Relaxed point defects in Zn24Se6S17 (Pm)

Each is one defect in a periodic cell, named by the atoms that it adds and removes. Nearby atoms may have rearranged, and its site needn't be the most stable one. Unless it was free, the lattice is the bulk crystal's, which may come from another functional.

One Zn vacancy (S51Se18Zn71), relaxed in r2SCAN:
140
Lattice="0 -11.4681 0 -11.5775 -22.9362 0.0028 0.2528 0 -21.5313" pbc="T T T"
Zn -2.669 -11.468 -21.375
Zn -6.568 -22.936 -21.331
Se -9.456 -30.536 -20.388
Se -9.456 -26.805 -20.388
Se -5.565 -19.178 -20.266
Se -5.565 -15.226 -20.266
Se -1.711 -15.226 -20.275
Se -1.711 -7.71 -20.275
Zn -5.723 -21.478 -19.268
Zn -5.723 -12.926 -19.268
Zn -1.944 -12.924 -19.308
Zn -1.944 -10.012 -19.308
Zn -9.494 -28.67 -18.847
Zn -5.632 -17.202 -18.825
Zn -1.774 -5.734 -18.844
Zn -9.588 -25.205 -18.687
Zn -9.588 -20.667 -18.687
Se -3.813 -13.292 -17.72
Se -3.813 -9.644 -17.72
Se -7.551 -24.793 -17.601
Se -7.551 -21.079 -17.601
Se -0.059 -9.631 -17.648
Se -0.059 -1.837 -17.648
S -7.575 -17.202 -17.517
S -3.706 -17.202 -17.526
S 0.153 -5.734 -17.522
Zn -3.775 -19.13 -16.254
Zn -3.775 -15.274 -16.254
Zn -7.587 -26.795 -16.161
Zn -7.587 -19.078 -16.161
Zn 0.044 -7.626 -16.189
Zn 0.044 -3.842 -16.189
Zn -3.778 -11.468 -16.141
Zn 0.098 -11.468 -16.076
Zn -7.654 -22.936 -16.049
S -9.567 -30.6 -14.897
S -9.567 -26.74 -14.897
S -5.668 -19.124 -14.861
S -5.668 -15.28 -14.861
S -1.871 -15.275 -14.875
S -1.871 -7.662 -14.875
S -9.576 -22.936 -14.777
S -5.695 -22.936 -14.798
S -1.861 -11.468 -14.809
Zn -9.578 -28.67 -13.557
Zn -9.574 -24.88 -13.48
Zn -9.574 -20.992 -13.48
Zn -5.701 -21.014 -13.484
Zn -5.691 -17.202 -13.526
Zn -5.701 -13.39 -13.484
Zn -1.859 -13.389 -13.49
Zn -1.859 -9.547 -13.49
Zn -1.87 -5.734 -13.542
S -7.641 -24.862 -12.184
S -7.641 -21.01 -12.184
S -7.646 -17.202 -12.236
S -3.778 -17.202 -12.197
S -3.779 -13.391 -12.168
S -3.779 -9.545 -12.168
S 0.072 -9.542 -12.181
S 0.072 -5.734 -12.234
S 0.072 -1.926 -12.181
Zn -7.651 -26.781 -10.854
Zn -7.652 -22.936 -10.856
Zn -7.651 -19.091 -10.854
Zn 0.07 -11.468 -10.852
Zn -3.787 -19.098 -10.833
Zn -3.787 -15.306 -10.833
Zn -3.787 -11.468 -10.84
Zn 0.068 -7.622 -10.85
Zn 0.068 -3.846 -10.85
S -9.578 -30.562 -9.536
S -9.578 -26.779 -9.536
S -9.578 -22.936 -9.539
S -5.726 -22.936 -9.542
S -5.728 -19.095 -9.535
S -5.728 -15.309 -9.535
S -1.855 -15.31 -9.527
S -1.856 -11.468 -9.534
S -1.855 -7.626 -9.527
Zn -9.58 -28.67 -8.16
Zn -9.587 -24.857 -8.204
Zn -9.587 -21.015 -8.204
Zn -5.735 -21.018 -8.208
Zn -5.738 -17.202 -8.165
Zn -5.735 -13.386 -8.208
Zn -1.861 -13.388 -8.199
Zn -1.861 -9.548 -8.199
Zn -1.862 -5.734 -8.153
S -7.659 -24.857 -6.891
S -7.659 -21.015 -6.891
S -3.808 -17.202 -6.855
S -3.804 -13.387 -6.906
S -3.804 -9.549 -6.906
S 0.067 -9.547 -6.891
S 0.067 -1.921 -6.891
S -7.657 -17.202 -6.829
S 0.072 -5.734 -6.841
Zn -7.67 -22.936 -5.564
Zn -3.788 -11.468 -5.578
Zn 0.06 -11.468 -5.56
Zn -7.672 -26.737 -5.502
Zn -7.672 -19.136 -5.502
Zn -3.814 -19.132 -5.533
Zn -3.814 -15.272 -5.533
Zn 0.064 -7.661 -5.509
Zn 0.064 -3.807 -5.509
S -9.586 -22.936 -4.255
S -5.726 -11.468 -4.276
S -1.876 -11.468 -4.275
S -9.591 -26.712 -4.171
S -9.591 -19.16 -4.171
S -5.732 -19.152 -4.186
S -5.732 -15.252 -4.186
S -1.89 -15.27 -4.224
S -1.89 -7.666 -4.224
Zn -9.658 -28.67 -2.906
Zn -5.732 -21.093 -2.868
Zn -5.772 -17.202 -2.903
Zn -1.794 -13.352 -2.885
Zn -5.732 -13.311 -2.868
Zn -1.794 -9.584 -2.885
Zn -1.931 -5.734 -2.925
Zn -9.689 -24.772 -2.818
Zn -9.689 -21.1 -2.818
S -7.715 -17.202 -1.599
S -3.858 -17.202 -1.581
S -0.019 -5.734 -1.609
Se -7.646 -24.705 -1.369
Se -7.646 -21.167 -1.369
Se -3.765 -13.254 -1.392
Se -3.765 -9.682 -1.392
Se -11.556 -32.698 -1.345
Se -11.556 -24.643 -1.345
Zn -0.11 -7.641 -0.322
Zn -0.11 -3.827 -0.322
Zn -3.872 -19.051 -0.202
Zn -7.678 -19.05 -0.229
Zn -7.678 -15.354 -0.229
Zn -3.872 -15.353 -0.202
